Relaxed point defects in Sc2Si2Te3S3 (P1)

Each is one defect in a periodic cell, named by the atoms that it adds and removes. Nearby atoms may have rearranged, and its site needn't be the most stable one. Unless it was free, the lattice is the bulk crystal's, which may come from another functional.

Te in place of one Sc atom (S15Sc9Si10Te16, charge -2, atomic moments summing to 0.6 μB), loosely relaxed in r2SCAN+rVV10:
50
Lattice="-6.6831 4.2333 -7.0063 -0.0143 11.3855 -0.0001 9.863 -1.4602 -7.0058" pbc="T T T"
Si 2.889 2.65 -12.92
S 2.062 12.05 -12.663
S 1.779 4.162 -12.038
Te 1.881 8.675 -11.806
Te 7.396 2.275 -9.432
Te 7.607 6.223 -9.094
Te -2.231 7.952 -9.058
Te 1.088 2.249 -8.976
Te 1.008 6.221 -9.007
Te 4.345 7.957 -9.03
Te 4.353 11.892 -8.988
Te -2.134 11.977 -9.02
S -2.431 4.25 -8.582
S 4.166 4.246 -8.547
S 0.89 9.929 -8.53
S 7.514 9.986 -8.543
Si -3.547 9.998 -8.407
Si -0.302 4.22 -8.271
Si 6.305 4.25 -8.306
Si 3.023 9.929 -8.229
Te 9.091 2.623 -7.103
Sc -3.411 13.687 -7.051
Sc 3.294 2.288 -6.987
Sc -3.44 6.221 -7.021
Sc 3.234 6.153 -7.039
Sc -0.077 8.023 -6.989
Sc 6.591 8.035 -7.015
Sc -0.024 11.855 -6.979
Sc 6.822 0.587 -6.95
Si -3.588 9.866 -6.132
Si -0.274 4.234 -6.016
Si 6.393 4.259 -6.009
Si 3.063 9.906 -5.974
S 5.343 6.132 -5.589
S -4.592 11.724 -5.636
S -1.249 2.358 -5.534
S 5.417 2.386 -5.527
S -1.261 6.091 -5.529
S -4.462 8.05 -5.532
S 2.061 8.037 -5.517
S 2.098 11.79 -5.476
Te -4.565 4.208 -5.179
Te 2.079 4.214 -5.166
Te -1.26 9.969 -5.159
Te 5.404 9.988 -5.145
S 1.208 6.02 -2.132
Te 1.043 2.063 -2.005
Te 1.034 9.446 -1.978
Si -0.213 11.466 -1.17
Sc 0 7.254 -0.185

Te in place of one Si atom (S15Sc10Si9Te16, charge +2), relaxed in r2SCAN+rVV10:
50
Lattice="-6.6831 4.2333 -7.0063 -0.0143 11.3855 -0.0001 9.863 -1.4602 -7.0058" pbc="T T T"
Sc 3.27 6.565 -13.804
Sc 3.27 10.386 -13.778
Si 2.929 2.776 -12.972
S 1.968 4.639 -12.467
S 1.951 12.297 -12.465
Te 1.862 8.475 -12.152
Te 0.967 2.271 -9.078
Te 0.904 6.25 -9.08
Te 4.322 7.92 -9.077
Te -2.352 11.943 -9.051
Te -2.329 7.946 -9.019
Te 4.308 11.953 -9.048
Te 6.245 4.259 -8.799
S 3.756 4.212 -8.617
S 0.896 9.919 -8.637
S 7.401 9.926 -8.606
S -2.529 4.217 -8.531
Si -0.355 4.246 -8.292
Si 3.035 9.927 -8.302
Si -3.586 9.942 -8.204
Sc 6.576 0.455 -7.056
Sc 3.128 6.172 -7.054
Sc -0.059 11.819 -7.088
Sc 3.148 2.297 -6.991
Sc -3.304 6.166 -6.962
Sc 6.545 8.026 -7.032
Sc -0.071 8.055 -7.03
Sc -3.339 13.678 -6.931
Si 6.293 4.248 -6.233
Si -0.267 4.245 -6.028
Si 3.028 9.926 -6.042
Si -3.51 9.94 -5.949
S 5.372 2.403 -5.682
S 5.34 6.071 -5.676
S -1.216 2.341 -5.558
S -1.244 6.11 -5.495
S 2.041 8.065 -5.534
S 2.027 11.777 -5.525
S -4.458 8.04 -5.43
S -4.479 11.8 -5.376
Te -4.579 4.242 -5.14
Te 2.036 4.268 -5.08
Te -1.174 9.987 -5.126
Te 5.365 9.953 -5.145
Te 0.864 2.006 -2.117
Te -1.728 3.481 -2.093
Te -1.766 7.918 -2.037
Te 0.919 9.366 -2.037
S 0.951 5.72 -1.392
Si -0.362 11.377 -1.225

Te in place of one Si atom (S15Sc10Si9Te16, charge +4), loosely relaxed in r2SCAN+rVV10:
50
Lattice="-6.6831 4.2333 -7.0063 -0.0143 11.3855 -0.0001 9.863 -1.4602 -7.0058" pbc="T T T"
Si 2.939 2.795 -13.014
S 1.99 4.667 -12.51
S 1.97 12.289 -12.548
Te 1.893 8.553 -12.286
Te 0.578 6.551 -9.195
Te 1.041 2.455 -9.144
Te -2.291 7.754 -9.105
Te 4.136 7.786 -9.118
Te -2.163 12.01 -9.067
Te 4.214 11.88 -9.015
Te 6.163 4.342 -8.876
S 3.052 3.924 -8.621
S 7.47 9.906 -8.648
S -2.526 4.235 -8.546
S 0.81 9.908 -8.483
Si -0.408 4.378 -8.265
Si 2.973 9.847 -8.252
Si -3.395 9.986 -8.236
Sc 6.633 0.446 -7.122
Sc 6.584 8.023 -7.074
Sc 3.121 6.075 -6.967
Sc -3.354 6.113 -6.888
Sc -6.576 8.066 -6.905
Sc -0.027 11.843 -6.931
Sc -6.529 11.883 -6.941
Sc -3.335 13.684 -6.943
Sc 3.202 2.155 -6.782
Sc -0.049 8.099 -6.744
Si 6.306 4.282 -6.328
Si -0.235 4.281 -5.984
Si 3.07 9.849 -5.987
Si -3.475 9.937 -5.964
S 5.452 2.407 -5.712
S 5.316 6.071 -5.692
S -1.189 2.385 -5.548
S -4.448 8.068 -5.467
S -1.255 6.123 -5.433
S 2.095 7.962 -5.439
S 2.04 11.683 -5.404
S -4.467 11.784 -5.44
Te 5.424 9.949 -5.171
Te -4.588 4.198 -5.105
Te 2.046 4.236 -4.996
Te -1.178 10.048 -4.992
Te 0.941 2.06 -2.08
Te -1.84 3.625 -2.107
Te -1.838 7.84 -2.099
Te 1.108 9.428 -2.039
S 1.146 5.695 -1.556
Si -0.263 11.379 -1.267

Te in place of one Si atom (S15Sc10Si9Te16, charge -2), loosely relaxed in r2SCAN+rVV10:
50
Lattice="-6.6831 4.2333 -7.0063 -0.0143 11.3855 -0.0001 9.863 -1.4602 -7.0058" pbc="T T T"
S 1.884 5.278 -12.62
Te 2.191 2.746 -12.473
S 1.912 11.613 -12.52
Te 1.996 8.466 -12.139
Te 7.648 2.282 -9.118
Te 1.041 6.211 -9.061
Te 7.611 6.245 -9.085
Te -2.276 7.928 -9.056
Te 4.319 11.925 -9.076
Te -2.311 11.957 -9.06
Te 1.022 2.251 -9.022
Te 4.365 7.967 -9.016
S 7.469 9.939 -8.681
S -2.408 4.239 -8.617
S 4.201 4.239 -8.612
S 0.885 9.925 -8.635
Si -0.296 4.247 -8.285
Si 6.346 4.245 -8.313
Si -3.565 9.936 -8.329
Si 3.013 9.942 -8.289
Sc 3.272 2.314 -7.057
Sc 3.279 6.158 -7.052
Sc -0.069 8.001 -7.068
Sc -0.1 11.831 -7.076
Sc 6.631 0.441 -7.026
Sc -3.365 6.106 -6.963
Sc 6.663 8.084 -6.926
Sc -3.389 13.776 -6.942
Si -3.566 9.93 -6.068
Si -0.235 4.231 -6.027
Si 6.347 4.238 -6.045
Si 2.989 9.942 -6.028
S -1.155 2.325 -5.555
S 5.337 2.383 -5.568
S -4.547 8.088 -5.562
S 2.037 8.05 -5.562
S 2.02 11.819 -5.571
S -1.148 6.128 -5.54
S 5.335 6.076 -5.533
S -4.558 11.763 -5.548
Te 2.099 4.227 -5.159
Te -4.352 4.269 -5.189
Te -1.23 9.925 -5.172
Te 5.305 9.972 -5.135
Te 1.038 1.897 -1.874
Te 1.028 9.504 -1.856
S 1.009 5.707 -1.752
Si -0.371 11.4 -0.955
Sc 0.016 3.909 -0.114
Sc 0.012 7.488 -0.114

Te in place of one Si atom (S15Sc10Si9Te16, charge +1, atomic moments summing to 0.6 μB), relaxed in r2SCAN+rVV10:
50
Lattice="-6.6831 4.2333 -7.0063 -0.0143 11.3855 -0.0001 9.863 -1.4602 -7.0058" pbc="T T T"
Sc 3.257 6.551 -13.86
Sc 3.271 10.409 -13.85
Si 2.933 2.776 -12.969
S 1.967 4.637 -12.47
S 1.952 12.295 -12.478
Te 1.86 8.49 -12.212
Te 0.934 2.238 -9.071
Te 0.885 6.27 -9.077
Te 4.309 7.927 -9.073
Te -2.308 7.957 -9.014
Te -2.328 11.917 -9.034
Te 4.294 11.949 -9.035
Te 6.24 4.278 -8.881
S 0.883 9.918 -8.613
S 7.468 9.939 -8.616
S -2.484 4.212 -8.535
S 3.65 4.198 -8.547
Si -0.331 4.242 -8.27
Si 3.022 9.928 -8.289
Si -3.595 9.934 -8.201
Sc 6.578 0.458 -7.072
Sc 3.113 6.15 -7.051
Sc 6.549 8.036 -7.057
Sc -0.066 11.82 -7.055
Sc 3.127 2.304 -6.977
Sc -3.34 6.152 -6.994
Sc -0.083 8.043 -7.004
Sc -3.345 13.677 -6.947
Si 6.291 4.257 -6.307
Si -0.262 4.242 -6.004
Si 3.021 9.922 -6.028
Si -3.526 9.928 -5.944
S 5.377 2.414 -5.72
S 5.346 6.077 -5.716
S -1.218 2.344 -5.539
S -1.258 6.101 -5.497
S 2.035 8.062 -5.519
S 2.018 11.765 -5.497
S -4.48 8.034 -5.437
S -4.493 11.792 -5.391
Te 5.365 9.956 -5.15
Te -4.576 4.232 -5.132
Te -1.192 9.975 -5.102
Te 2.031 4.27 -5.038
Te -1.824 3.532 -2.069
Te 1.025 1.988 -2.028
Te -1.815 7.914 -2.032
Te 1.061 9.415 -1.998
S 0.953 5.712 -1.426
Si -0.283 11.389 -1.22

Te in place of one Si atom (S15Sc10Si9Te16, charge -1, atomic moments summing to 0.6 μB), loosely relaxed in r2SCAN+rVV10:
50
Lattice="-6.6831 4.2333 -7.0063 -0.0143 11.3855 -0.0001 9.863 -1.4602 -7.0058" pbc="T T T"
S 1.84 5.216 -12.636
S 1.857 11.684 -12.552
Te 2.522 2.75 -12.375
Te 1.974 8.478 -12.142
Te 7.657 2.291 -9.131
Te 1.014 6.221 -9.066
Te 7.603 6.232 -9.118
Te -2.272 7.94 -9.06
Te 4.339 7.957 -9.063
Te -2.304 11.949 -9.057
Te 4.298 11.927 -9.106
Te 0.997 2.247 -9.023
S -2.422 4.241 -8.61
S 4.183 4.236 -8.641
S 0.883 9.921 -8.614
S 7.5 9.927 -8.527
Si -0.305 4.25 -8.28
Si 6.325 4.244 -8.335
Si -3.576 9.937 -8.32
Si 3.016 9.937 -8.299
Sc 6.556 0.52 -7.077
Sc 3.24 2.323 -7.069
Sc 3.24 6.152 -7.075
Sc -0.08 11.819 -7.054
Sc -3.344 6.144 -6.994
Sc -0.063 8.011 -7.04
Sc 6.558 7.982 -6.987
Sc -3.365 13.745 -6.97
Si 6.332 4.236 -6.068
Si -3.576 9.933 -6.059
Si -0.242 4.231 -6.022
Si 3.044 9.939 -6.038
S 5.318 2.388 -5.581
S 5.307 6.065 -5.55
S -4.559 8.082 -5.562
S 2.068 8.058 -5.558
S -4.573 11.775 -5.557
S 2.056 11.804 -5.562
S -1.176 2.33 -5.545
S -1.174 6.116 -5.525
Te 2.091 4.232 -5.154
Te 5.385 9.974 -5.152
Te -4.31 4.278 -5.132
Te -1.244 9.933 -5.149
Te 1.045 1.906 -1.877
Te 1.035 9.502 -1.859
S 0.993 5.703 -1.736
Si -0.312 11.403 -0.918
Sc 0.004 3.901 -0.098
Sc -0.004 7.494 -0.119

Te in place of one S atom (S14Sc10Si10Te16, charge +2), relaxed in r2SCAN+rVV10:
50
Lattice="-6.6831 4.2333 -7.0063 -0.0143 11.3855 -0.0001 9.863 -1.4602 -7.0058" pbc="T T T"
Sc 3.191 6.608 -13.9
Si 2.966 2.801 -13.059
S 1.996 12.307 -12.569
S 1.985 4.657 -12.51
Te 1.976 8.557 -12.137
Te 7.671 2.165 -9.125
Te 1.002 6.248 -9.084
Te 7.745 6.32 -9.116
Te -2.332 7.851 -9.114
Te -2.316 11.881 -9.098
Te 0.987 2.21 -9.048
Te 4 4.208 -8.984
Te 4.315 7.966 -9.045
Te 4.246 11.958 -9.047
S -2.449 4.243 -8.624
S 0.838 9.895 -8.589
S 7.442 9.961 -8.619
Si 6.508 4.313 -8.399
Si -0.306 4.246 -8.3
Si -3.594 9.899 -8.297
Si 2.978 9.931 -8.269
Sc -3.361 13.684 -7.059
Sc 6.563 0.454 -7
Sc -3.34 6.14 -7.009
Sc 6.562 8.043 -7.039
Sc -0.088 8.053 -6.969
Sc -0.101 11.828 -7.038
Sc -6.634 11.887 -7.043
Sc 3.172 2.272 -6.897
Sc 3.23 6.283 -6.923
Si 6.358 4.269 -6.128
Si -0.272 4.24 -6.037
Si -3.578 9.919 -6.033
Si 3.005 9.955 -6.005
S -1.24 2.362 -5.56
S 5.39 2.407 -5.605
S 5.389 6.119 -5.571
S -1.255 6.111 -5.526
S -4.538 8.036 -5.512
S 2.012 8.085 -5.485
S -4.54 11.794 -5.538
S 1.99 11.787 -5.465
Te -4.539 4.218 -5.213
Te 2.05 4.302 -5.109
Te -1.258 9.961 -5.115
Te 5.35 9.953 -5.128
Te 0.909 2.124 -2.107
Te 1.122 9.487 -2.063
S 0.924 5.646 -1.56
Si -0.276 11.423 -1.307

Te in place of one S atom (S14Sc10Si10Te16, charge +4), loosely relaxed in r2SCAN+rVV10:
50
Lattice="-6.6831 4.2333 -7.0063 -0.0143 11.3855 -0.0001 9.863 -1.4602 -7.0058" pbc="T T T"
Sc 3.223 6.499 -13.859
Sc 3.254 10.303 -13.735
Si 2.959 2.711 -13.046
S 2 4.577 -12.494
S 1.985 12.245 -12.46
Te 1.978 8.412 -12.018
Te 7.621 6.571 -9.165
Te 7.748 2.164 -9.118
Te 1.083 2.307 -9.092
Te 4.175 4.344 -9.065
Te 1.032 6.189 -9.056
Te -2.36 7.865 -9.11
Te -2.459 11.931 -9.109
Te 4.317 12.006 -9.064
Te 4.364 7.926 -9.02
S 0.869 9.903 -8.675
S -2.494 4.174 -8.559
S 7.348 9.97 -8.556
Si 6.648 4.31 -8.384
Si -0.339 4.225 -8.272
Si -3.646 9.889 -8.292
Si 3.004 9.976 -8.315
Sc -0.057 11.846 -7.161
Sc -3.32 6.12 -6.99
Sc -0.081 8.054 -7.037
Sc 6.56 0.5 -6.943
Sc 3.186 2.315 -6.917
Sc 3.205 6.3 -6.853
Sc -3.268 13.639 -6.916
Sc 6.522 8.108 -6.85
Si 6.4 4.294 -6.102
Si -0.26 4.261 -6.008
Si -3.56 9.883 -6.031
Si 3.009 9.997 -6.043
S 5.391 2.454 -5.609
S -1.178 2.335 -5.537
S -1.238 6.132 -5.508
S 5.403 6.119 -5.527
S -4.5 8.001 -5.481
S 2.003 8.139 -5.513
S 1.978 11.832 -5.537
S -4.484 11.764 -5.422
Te -4.548 4.173 -5.217
Te -1.213 10.01 -5.223
Te 2.062 4.303 -5.076
Te 5.308 10.035 -5.049
Te 0.605 9.109 -2.155
Te 0.929 1.977 -2.111
S 0.849 5.634 -1.452
Si -0.367 11.345 -1.303

Te in place of one S atom (S14Sc10Si10Te16, charge +3, atomic moments summing to 0.6 μB), loosely relaxed in r2SCAN+rVV10:
50
Lattice="-6.6831 4.2333 -7.0063 -0.0143 11.3855 -0.0001 9.863 -1.4602 -7.0058" pbc="T T T"
Sc 3.227 6.467 -13.932
Sc 3.241 10.293 -13.737
Si 2.958 2.702 -13.031
S 1.996 4.574 -12.511
S 1.972 12.238 -12.453
Te 1.976 8.38 -12.045
Te 7.61 6.544 -9.152
Te 7.78 2.203 -9.102
Te 1.053 2.296 -9.089
Te -2.322 7.928 -9.077
Te -2.469 11.952 -9.108
Te 4.321 11.988 -9.059
Te 4.159 4.373 -9.046
Te 0.995 6.228 -9.037
Te 4.34 7.941 -9.008
S 0.864 9.92 -8.662
S -2.465 4.18 -8.553
S 7.377 9.957 -8.56
Si 6.621 4.281 -8.38
Si -0.316 4.229 -8.263
Si -3.656 9.912 -8.283
Si 3.003 9.991 -8.31
Sc -0.066 11.846 -7.146
Sc 6.562 0.517 -6.996
Sc 3.191 2.314 -6.952
Sc -3.331 6.128 -7.016
Sc -0.094 8.056 -7.031
Sc 3.188 6.272 -6.881
Sc 6.517 8.109 -6.862
Sc -3.268 13.66 -6.912
Si 6.388 4.287 -6.103
Si -0.252 4.264 -6.002
Si -3.57 9.892 -6.024
Si 3.006 9.992 -6.042
S 5.38 2.443 -5.613
S -1.18 2.341 -5.529
S -1.243 6.125 -5.505
S 5.393 6.116 -5.538
S -4.512 8.01 -5.493
S 2.01 8.135 -5.515
S 1.98 11.832 -5.544
S -4.498 11.776 -5.424
Te -4.545 4.18 -5.201
Te -1.228 10.013 -5.204
Te 2.069 4.28 -5.075
Te 5.315 10.049 -5.073
Te 1.058 1.878 -2.067
Te 0.604 9.099 -2.141
S 0.851 5.655 -1.464
Si -0.344 11.333 -1.285

Te in place of one S atom (S14Sc10Si10Te16, charge +1, atomic moments summing to 0.6 μB), relaxed in r2SCAN+rVV10:
50
Lattice="-6.6831 4.2333 -7.0063 -0.0143 11.3855 -0.0001 9.863 -1.4602 -7.0058" pbc="T T T"
Sc 3.192 6.588 -13.967
Si 2.967 2.789 -13.048
S 1.989 12.297 -12.561
S 1.986 4.651 -12.53
Te 1.966 8.523 -12.153
Te 7.706 2.209 -9.095
Te 0.976 6.251 -9.06
Te 7.732 6.312 -9.093
Te -2.298 7.912 -9.071
Te -2.31 11.898 -9.077
Te 0.967 2.226 -9.046
Te 4.021 4.249 -8.99
Te 4.311 7.971 -9.038
Te 4.271 11.943 -9.044
S -2.449 4.243 -8.611
S 0.845 9.913 -8.587
S 7.47 9.951 -8.615
Si 6.484 4.292 -8.399
Si -0.315 4.245 -8.285
Si -3.602 9.92 -8.288
Si 2.984 9.941 -8.273
Sc 6.564 0.468 -7.038
Sc -3.358 6.147 -7.027
Sc 6.557 8.041 -7.041
Sc -0.098 8.05 -6.984
Sc -0.1 11.834 -7.04
Sc -3.372 13.694 -7.049
Sc 3.171 2.277 -6.945
Sc 3.207 6.266 -6.946
Si 6.343 4.262 -6.132
Si -0.276 4.243 -6.025
Si -3.588 9.928 -6.027
Si 3.008 9.953 -6.011
S -1.247 2.364 -5.552
S 5.373 2.398 -5.612
S 5.374 6.114 -5.579
S -1.262 6.111 -5.523
S -4.55 8.046 -5.521
S 2.013 8.089 -5.494
S -4.555 11.8 -5.53
S 1.999 11.792 -5.484
Te -4.542 4.222 -5.195
Te 2.049 4.285 -5.109
Te -1.265 9.964 -5.118
Te 5.352 9.961 -5.138
Te 1.029 2.042 -2.062
Te 1.109 9.445 -2.051
S 0.934 5.673 -1.577
Si -0.252 11.405 -1.294
Sc 0.03 7.63 -0.036

S in place of one Sc atom (S16Sc9Si10Te15, charge +1), loosely relaxed in r2SCAN+rVV10:
50
Lattice="-6.6831 4.2333 -7.0063 -0.0143 11.3855 -0.0001 9.863 -1.4602 -7.0058" pbc="T T T"
Sc 3.137 10.413 -13.984
Si 2.897 2.787 -12.884
S 1.966 12.225 -12.519
S 1.871 4.535 -12.322
Te 2.037 8.396 -12.223
Te 7.611 2.231 -9.126
Te 1.009 2.261 -9.053
Te 1.018 6.232 -9.053
Te 7.647 6.233 -9.064
Te -2.271 7.899 -9.075
Te 4.334 7.953 -9.06
Te -2.39 11.909 -9.097
Te 4.334 11.941 -9.032
S 4.198 4.215 -8.612
S -2.456 4.25 -8.565
S 0.888 9.935 -8.635
S 7.433 9.948 -8.526
Si -0.308 4.25 -8.297
Si 6.313 4.285 -8.268
Si -3.531 9.863 -8.28
Si 3.023 9.931 -8.284
Sc 3.241 6.146 -7.054
Sc -0.076 11.83 -7.075
Sc 3.243 2.313 -7.008
Sc -3.368 6.183 -6.961
Sc -0.056 8.027 -7.029
Sc 6.506 8.002 -6.981
Sc -3.396 13.72 -6.995
Sc 6.604 0.434 -6.87
Si -0.273 4.235 -6.04
Si 6.367 4.226 -6.008
Si -3.612 9.873 -6.017
Si 3.007 9.925 -6.022
S -1.244 2.352 -5.559
S -4.587 8.047 -5.589
S -4.574 11.769 -5.571
S 5.359 2.373 -5.523
S -1.241 6.102 -5.515
S 5.358 6.082 -5.53
S 2.042 8.043 -5.547
S 2.018 11.792 -5.535
Te -1.262 9.952 -5.156
Te -4.569 4.247 -5.109
Te 2.061 4.253 -5.142
Te 5.316 9.93 -5.084
Te 1.051 1.972 -2.075
Te 1.057 9.522 -2.007
S 0.912 5.704 -1.74
Si -0.326 11.43 -1.137
S -0.016 4.078 -0.706

S in place of one Sc atom (S16Sc9Si10Te15, charge +3), loosely relaxed in r2SCAN+rVV10:
50
Lattice="-6.6831 4.2333 -7.0063 -0.0143 11.3855 -0.0001 9.863 -1.4602 -7.0058" pbc="T T T"
Si 2.898 2.78 -12.84
S 1.979 12.189 -12.507
S 1.877 4.517 -12.26
Te 2.052 8.386 -12.258
Te 7.602 2.235 -9.181
Te 4.166 7.824 -9.186
Te 1.023 2.312 -9.068
Te 7.558 6.281 -9.102
Te 0.83 6.384 -9.142
Te -2.253 7.815 -9.075
Te -2.335 11.939 -9.129
Te 4.345 11.903 -9.05
S 4.181 4.211 -8.602
S -2.477 4.26 -8.567
S 0.857 9.903 -8.583
S 7.409 9.917 -8.5
Si -0.333 4.265 -8.309
Si 6.304 4.289 -8.286
Si -3.459 9.904 -8.302
Si 3.023 9.905 -8.31
Sc -0.055 11.865 -7.064
Sc 3.256 2.28 -7.019
Sc 3.277 6.115 -6.974
Sc -3.382 13.724 -6.999
Sc -3.37 6.164 -6.883
Sc 6.554 8.02 -6.906
Sc -0.05 8.066 -6.871
Sc 6.632 0.442 -6.849
Si 6.377 4.227 -6.009
Si -0.27 4.264 -6.039
Si -3.618 9.876 -6.028
Si 3.041 9.905 -6.038
S -1.232 2.379 -5.567
S -4.601 8.062 -5.605
S -4.586 11.769 -5.593
S 2.049 11.772 -5.554
S 5.374 2.377 -5.526
S 5.373 6.097 -5.516
S 2.078 8.028 -5.51
S -1.235 6.11 -5.449
Te 2.07 4.227 -5.15
Te -4.566 4.209 -5.067
Te 5.332 9.936 -5.07
Te -1.28 10.012 -5.123
Te 1.043 1.951 -2.069
Te 1.068 9.544 -2.035
S 0.958 5.715 -1.819
Si -0.343 11.405 -1.101
S 0.001 4.08 -0.829
Sc -0.02 7.642 -0.01

S in place of one Sc atom (S16Sc9Si10Te15, charge -1), loosely relaxed in r2SCAN+rVV10:
50
Lattice="-6.6831 4.2333 -7.0063 -0.0143 11.3855 -0.0001 9.863 -1.4602 -7.0058" pbc="T T T"
Si 2.881 2.652 -12.828
S 2.037 12.05 -12.595
Te 2.025 8.372 -12.22
S 1.785 4.209 -12.023
Te 7.408 2.311 -9.43
Te 7.62 6.271 -9.094
Te 1.045 2.28 -8.984
Te 0.995 6.271 -9.024
Te -2.289 7.95 -9.03
Te 4.331 7.967 -9.041
Te 4.331 11.893 -8.989
Te -2.205 11.978 -9.033
S 4.161 4.258 -8.617
S 0.875 9.942 -8.591
S -2.464 4.303 -8.537
S 7.494 9.959 -8.534
Si -3.596 10 -8.356
Si -0.317 4.276 -8.28
Si 6.278 4.331 -8.321
Si 2.999 9.931 -8.249
S 9.062 2.025 -7.59
Sc 6.836 0.553 -6.959
Sc 3.279 2.304 -7.011
Sc 3.237 6.165 -7.048
Sc 6.557 8.022 -6.984
Sc -0.072 8.068 -7.002
Sc -0.038 11.854 -7.016
Sc -3.368 13.71 -7.016
Sc -3.414 6.286 -6.915
Si 6.413 4.244 -6.053
Si -3.593 9.894 -6.088
Si -0.257 4.268 -6.025
Si 3.05 9.922 -5.992
S 5.422 2.383 -5.577
S 5.373 6.096 -5.578
S -4.561 11.782 -5.594
S -1.22 2.381 -5.543
S -1.238 6.127 -5.506
S 2.061 8.047 -5.519
S -4.511 8.083 -5.516
S 2.078 11.809 -5.496
Te 2.086 4.236 -5.154
Te -1.252 10 -5.157
Te -4.547 4.224 -5.118
Te 5.389 9.999 -5.144
Te 1.089 9.519 -2.015
Te 0.863 2.081 -1.944
S 1.083 5.918 -1.934
Si -0.266 11.383 -1.097
Sc 0.06 7.436 -0.168

S in place of one Sc atom (S16Sc9Si10Te15, charge -3), loosely relaxed in r2SCAN+rVV10:
50
Lattice="-6.6831 4.2333 -7.0063 -0.0143 11.3855 -0.0001 9.863 -1.4602 -7.0058" pbc="T T T"
Si 2.865 2.766 -12.917
S 2.049 12.158 -12.615
S 1.771 4.272 -12.032
Te 1.992 8.633 -11.955
Te 7.402 2.309 -9.511
Te 7.647 6.255 -9.068
Te 1.061 2.247 -8.983
Te 0.999 6.252 -9.016
Te -2.248 7.994 -9.036
Te 4.351 7.964 -9.045
Te -2.212 11.939 -9.005
Te 4.314 11.887 -9.023
S -2.41 4.256 -8.574
S 4.153 4.266 -8.586
S 7.537 9.972 -8.571
S 0.865 9.922 -8.537
Si 6.294 4.273 -8.367
Si -0.289 4.239 -8.275
Si 2.998 9.919 -8.261
Si -3.626 9.975 -8.307
S 8.541 2.111 -7.415
Sc -3.504 6.263 -7.051
Sc 6.75 0.554 -7.014
Sc 3.294 2.303 -7.005
Sc 3.267 6.16 -7.046
Sc -0.086 8.025 -6.981
Sc 6.602 8.038 -7.019
Sc -0.034 11.846 -7.006
Sc -3.392 13.716 -7.037
Si 6.514 4.184 -6.083
Si -0.254 4.263 -6.024
Si -3.585 9.864 -6.04
Si 3.064 9.897 -6.006
S 5.408 6.079 -5.672
S -1.217 2.374 -5.557
S 5.394 2.393 -5.561
S -4.531 11.771 -5.551
S -1.263 6.103 -5.544
S 2.06 8.033 -5.52
S -4.446 8.05 -5.461
S 2.103 11.792 -5.529
Te -4.562 4.248 -5.176
Te 2.091 4.243 -5.156
Te -1.222 9.991 -5.144
Te 5.38 9.951 -5.142
Te 1.168 1.985 -2.12
Te 1.038 9.463 -1.915
S 1.045 5.87 -1.837
Si -0.186 11.542 -1.178
Sc 0.039 7.413 -0.062

S in place of one Sc atom (S16Sc9Si10Te15, charge +2, atomic moments summing to 0.6 μB), loosely relaxed in r2SCAN+rVV10:
50
Lattice="-6.6831 4.2333 -7.0063 -0.0143 11.3855 -0.0001 9.863 -1.4602 -7.0058" pbc="T T T"
Si 2.907 2.788 -12.877
S 1.963 12.216 -12.527
S 1.883 4.536 -12.335
Te 2.032 8.361 -12.183
Te 7.574 2.218 -9.199
Te 1 2.262 -9.052
Te 7.653 6.243 -9.058
Te -2.271 7.878 -9.066
Te 4.309 7.953 -9.079
Te -2.383 11.932 -9.091
Te 1.003 6.228 -9.043
Te 4.322 11.943 -9.029
S 4.226 4.215 -8.578
S 0.877 9.944 -8.609
S -2.472 4.254 -8.544
S 7.412 9.953 -8.55
Si -0.326 4.252 -8.288
Si 6.344 4.289 -8.279
Si -3.496 9.868 -8.271
Si 3.014 9.929 -8.287
Sc 3.243 2.298 -7.006
Sc 3.228 6.153 -7.045
Sc 9.821 6.196 -6.984
Sc -0.067 8.035 -6.991
Sc 6.522 8.012 -7.004
Sc -0.081 11.842 -7.048
Sc -3.381 13.721 -6.979
Sc 6.61 0.432 -6.873
Sc -3.364 6.202 -6.911
Si -0.279 4.245 -6.03
Si 6.362 4.221 -5.986
Si -3.621 9.873 -6.007
Si 3.014 9.921 -6.019
S 5.363 6.09 -5.557
S -4.588 8.051 -5.563
S -4.594 11.771 -5.579
S -1.237 2.36 -5.542
S 5.369 2.364 -5.522
S -1.24 6.106 -5.481
S 2.043 8.043 -5.535
S 2.029 11.791 -5.53
Te 2.061 4.241 -5.155
Te -4.564 4.232 -5.09
Te 5.33 9.917 -5.099
Te -1.272 9.971 -5.147
Te 1.04 1.93 -2.082
Te 1.086 9.558 -2.026
S 0.954 5.713 -1.781
Si -0.366 11.411 -1.133
S -0.007 4.058 -0.89

S in place of one Sc atom (S16Sc9Si10Te15, charge -2, atomic moments summing to 0.6 μB), loosely relaxed in r2SCAN+rVV10:
50
Lattice="-6.6831 4.2333 -7.0063 -0.0143 11.3855 -0.0001 9.863 -1.4602 -7.0058" pbc="T T T"
Si 2.859 2.716 -12.874
S 2.037 12.114 -12.595
S 1.776 4.263 -12.047
Te 2.009 8.557 -12.032
Te 7.381 2.319 -9.515
Te 7.643 6.26 -9.083
Te 1.052 2.264 -8.986
Te 0.994 6.264 -9.028
Te -2.273 7.962 -9.029
Te 4.341 7.962 -9.044
Te 4.312 11.887 -9.026
Te -2.217 11.955 -9.021
S 4.166 4.264 -8.596
S 0.869 9.93 -8.564
S 7.516 9.955 -8.573
S -2.437 4.283 -8.549
Si -0.301 4.261 -8.278
Si 6.297 4.298 -8.344
Si 2.997 9.922 -8.257
Si -3.614 9.981 -8.324
S 8.731 2.005 -7.537
Sc 3.246 6.165 -7.053
Sc 6.775 0.544 -7.024
Sc 3.297 2.304 -7.012
Sc -0.074 8.046 -6.992
Sc 6.585 8.028 -7.007
Sc -0.033 11.851 -7.016
Sc -3.378 13.712 -7.024
Sc -3.441 6.277 -6.95
Si 6.48 4.23 -6.061
Si -3.583 9.88 -6.056
Si -0.249 4.263 -6.024
Si 3.059 9.911 -6
S -1.214 2.376 -5.552
S 5.428 2.393 -5.583
S 5.386 6.087 -5.633
S -4.54 11.78 -5.567
S -1.236 6.115 -5.513
S 2.063 8.04 -5.519
S -4.463 8.067 -5.47
S 2.092 11.801 -5.511
Te -4.568 4.236 -5.154
Te 2.093 4.236 -5.157
Te -1.23 9.997 -5.153
Te 5.386 9.968 -5.146
Te 1.03 2.047 -1.997
Te 1.071 9.488 -1.963
S 1.056 5.88 -1.866
Si -0.231 11.455 -1.138
Sc 0.042 7.417 -0.093
